Relaxed surfaces of LaScCu2Si2 (P-3m1)

Miller indices refer to the conventional cell with roughly a = 4.2 Å, c = 7.3 Å. A slab's termination, or an adsorbate's site, needn't be the most stable one. Unless it was free, the lattice is the bulk crystal's, which may come from another functional.

A (0001) slab (4 Cu, 2 La, 2 Sc and 4 Si atoms), relaxed in r2SCAN with the first 4 atoms held:
12
Lattice="4.1529 0 0 -2.0764 3.5965 0 0 0 28.2996" pbc="T T F"
La 0 0 13.101
Si 2.076 1.199 15.198
Cu 0 2.398 15.415
Sc 0 0 16.791
Si 2.076 1.199 8.048
Cu 0 2.398 7.964
Sc 0 0 9.357
Cu 2.076 1.199 10.715
Si 0 2.398 11.079
Cu 2.076 1.199 18.152
Si 0 2.398 18.469
La 0 0 20.333

A (0001) slab (8 Cu, 4 La, 4 Sc and 8 Si atoms), relaxed in r2SCAN:
24
Lattice="4.1529 0 0 0 7.193 0 0 0 30.3963" pbc="T T F"
La 0 6.967 8.106
Si 2.076 1.183 9.629
Cu 0 2.384 9.861
Si 0 4.786 10.113
Cu 2.076 5.988 10.252
Sc 2.076 3.465 11.412
Sc 0 0.125 11.512
Cu 0 4.811 12.731
Cu 2.076 1.202 13.067
Si 0 2.413 13.137
Si 2.076 6.009 13.058
La 2.076 3.667 15.165
La 0 7.123 15.232
Si 2.076 1.183 17.259
Cu 0 2.394 17.33
Si 0 4.78 17.338
Cu 2.076 5.978 17.665
Sc 2.076 3.471 18.884
Sc 0 0.132 18.985
Cu 0 4.802 20.144
Si 2.076 6.003 20.283
Cu 2.076 1.213 20.536
Si 0 2.413 20.767
La 2.076 3.822 22.29

A (10-12) slab (10 Cu, 5 La, 5 Sc and 10 Si atoms), relaxed in r2SCAN:
30
Lattice="4.1529 0 0 0 10.3042 0 0 0 27.1513" pbc="T T F"
Si 2.076 3.006 7.997
La 0 5.233 8.321
Sc 2.076 0.217 8.382
Cu 0 2.041 8.585
Cu 0 8.713 8.71
Si 2.076 7.652 9.037
Si 0 0.32 10.298
Cu 2.076 5.869 10.685
La 2.076 2.653 11.047
Cu 2.076 9.563 10.953
Sc 0 7.734 11.131
Si 0 5.031 11.553
Si 2.076 8.271 13.004
Cu 0 3.49 13.352
La 0 0.262 13.576
Sc 2.076 5.414 13.576
Cu 0 7.338 13.799
Si 2.076 2.557 14.147
Si 0 5.797 15.598
Sc 0 3.094 16.02
La 2.076 8.175 16.104
Cu 2.076 1.265 16.198
Cu 2.076 4.959 16.466
Si 0 0.204 16.853
Si 2.076 3.176 18.114
Cu 0 2.115 18.441
Cu 0 8.787 18.567
Sc 2.076 0.307 18.769
La 0 5.595 18.83
Si 2.076 7.821 19.155

A (01-12) slab (10 Cu, 5 La, 5 Sc and 10 Si atoms), relaxed in r2SCAN:
30
Lattice="4.1529 0 0 0 10.3042 0 0 0 27.4544" pbc="T T F"
Cu 2.076 2.403 8.259
Sc 2.076 5.203 8.468
Si 0 6.997 8.497
La 0 10.254 8.657
Si 0 3.127 8.845
Cu 2.076 7.867 9.275
Cu 0 5.094 10.278
Si 2.076 9.659 10.874
La 2.076 2.538 11.194
Sc 0 7.67 11.165
Si 2.076 5.65 11.414
Cu 0 0.02 11.906
Cu 2.076 7.511 12.945
Si 0 1.821 13.517
La 0 5.021 13.727
Sc 2.076 10.173 13.727
Si 0 8.222 13.938
Cu 2.076 2.531 14.509
Cu 0 10.022 15.549
Si 2.076 4.392 16.041
Sc 0 2.372 16.289
La 2.076 7.505 16.261
Si 2.076 0.383 16.581
Cu 0 4.949 17.177
Cu 2.076 2.176 18.179
Si 0 6.916 18.609
La 0 10.093 18.797
Si 0 3.045 18.957
Sc 2.076 4.839 18.986
Cu 2.076 7.64 19.195

A (10-13) slab (24 Cu, 12 La, 12 Sc and 24 Si atoms), relaxed in r2SCAN:
72
Lattice="4.1529 0 0 0 26.142 0 0 0 27.8207" pbc="T T F"
La 0 0.293 7.971
Cu 2.076 16.442 8.695
Sc 0 18.186 8.773
Si 2.076 2.22 8.852
Cu 0 3.357 8.888
Sc 2.076 5.174 8.921
Si 0 20.965 8.895
Si 2.076 7.924 9.023
Si 0 15.391 8.993
Cu 2.076 19.907 9.303
Cu 0 6.899 9.471
La 0 10.013 9.797
La 2.076 23.019 9.784
Cu 0 13.253 10.172
Cu 2.076 0.24 10.335
Si 2.076 17.95 10.707
Si 0 25.223 10.7
Si 0 4.883 10.799
Sc 2.076 14.974 10.829
Si 2.076 12.252 10.906
Sc 0 1.921 11.045
Cu 0 16.83 11.185
Cu 2.076 3.804 11.345
La 0 20.15 11.845
La 2.076 7.111 12.008
Cu 2.076 10.371 12.406
Cu 0 23.477 12.372
Sc 0 12.17 12.828
Si 2.076 1.923 12.868
Si 0 9.297 12.935
Si 0 15.142 12.88
Si 2.076 22.402 12.934
Sc 2.076 25.248 12.873
Cu 2.076 13.908 13.278
Cu 0 0.985 13.618
La 2.076 17.218 13.839
La 0 4.182 13.981
Cu 2.076 20.416 14.202
Cu 0 7.492 14.543
Si 2.076 6.259 14.94
Si 2.076 12.103 14.885
Sc 0 22.295 14.948
Si 0 25.14 14.886
Sc 2.076 9.23 14.993
Si 0 19.477 14.953
Cu 0 11.03 15.415
Cu 2.076 24.065 15.449
La 0 14.29 15.813
La 2.076 1.251 15.975
Cu 0 17.596 16.476
Cu 2.076 4.571 16.636
Sc 2.076 19.48 16.776
Si 0 9.148 16.915
Sc 0 6.426 16.992
Si 2.076 16.517 17.022
Si 0 3.45 17.114
Si 2.076 22.319 17.12
Cu 0 21.16 17.485
Cu 2.076 8.148 17.648
La 2.076 11.387 18.024
La 0 24.523 18.037
Cu 2.076 14.501 18.35
Cu 0 1.494 18.518
Si 2.076 6.009 18.828
Si 0 13.476 18.798
Si 2.076 0.435 18.925
Sc 0 16.226 18.899
Cu 2.076 18.043 18.932
Sc 2.076 3.214 19.047
Si 0 19.18 18.968
Cu 0 4.958 19.126
La 2.076 21.107 19.849

A (01-13) slab (24 Cu, 12 La, 12 Sc and 24 Si atoms), relaxed in r2SCAN:
72
Lattice="4.1529 0 0 0 26.142 0 0 0 27.8207" pbc="T T F"
La 0 25.761 7.941
Si 2.076 9.811 8.444
Si 0 22.884 8.415
Sc 0 8.078 8.689
Sc 2.076 21.06 8.732
Cu 0 5.316 9.025
Cu 0 10.839 8.983
Cu 2.076 18.29 9.135
Cu 2.076 23.767 9.244
Si 2.076 6.175 9.488
Si 0 19.202 9.459
La 2.076 3.066 9.922
La 0 16.054 9.919
Si 2.076 26.072 10.026
Si 0 12.834 10.322
Cu 2.076 8.337 10.544
Cu 0 21.368 10.548
Sc 2.076 11.101 10.818
Cu 2.076 13.866 10.927
Cu 0 0.695 10.994
Sc 0 24.106 10.966
Si 0 9.079 11.519
Si 2.076 22.218 11.46
La 0 5.975 11.885
La 2.076 19.05 11.936
Si 0 2.763 12.256
Si 2.076 15.852 12.264
Cu 0 11.276 12.557
Sc 2.076 0.854 12.857
Sc 0 13.948 12.872
Cu 2.076 24.142 12.869
Cu 2.076 3.605 13.137
Cu 0 16.707 13.149
Si 0 25.199 13.465
Si 2.076 12.031 13.585
La 2.076 8.983 13.878
La 0 21.9 13.943
Si 0 18.853 14.236
Si 2.076 5.685 14.356
Cu 0 1.137 14.683
Cu 2.076 14.176 14.672
Sc 2.076 16.935 14.948
Sc 0 3.888 14.964
Cu 0 6.742 14.951
Cu 2.076 19.608 15.263
Si 2.076 1.979 15.565
Si 0 15.031 15.557
La 0 11.833 15.885
La 2.076 24.909 15.936
Si 2.076 21.804 16.302
Si 0 8.665 16.361
Cu 2.076 4.046 16.826
Sc 2.076 6.777 16.854
Cu 0 17.018 16.894
Sc 0 19.783 17.002
Cu 2.076 9.516 17.273
Cu 0 22.547 17.276
Si 2.076 18.049 17.499
Si 0 4.811 17.795
La 0 1.676 17.899
La 2.076 14.83 17.901
Si 0 24.708 18.333
Si 2.076 11.682 18.361
Cu 0 7.117 18.577
Cu 0 12.594 18.686
Cu 2.076 20.045 18.838
Cu 2.076 25.568 18.796
Sc 0 9.823 19.089
Sc 2.076 22.805 19.132
Si 2.076 8 19.406
Si 0 21.073 19.377
La 2.076 5.123 19.879
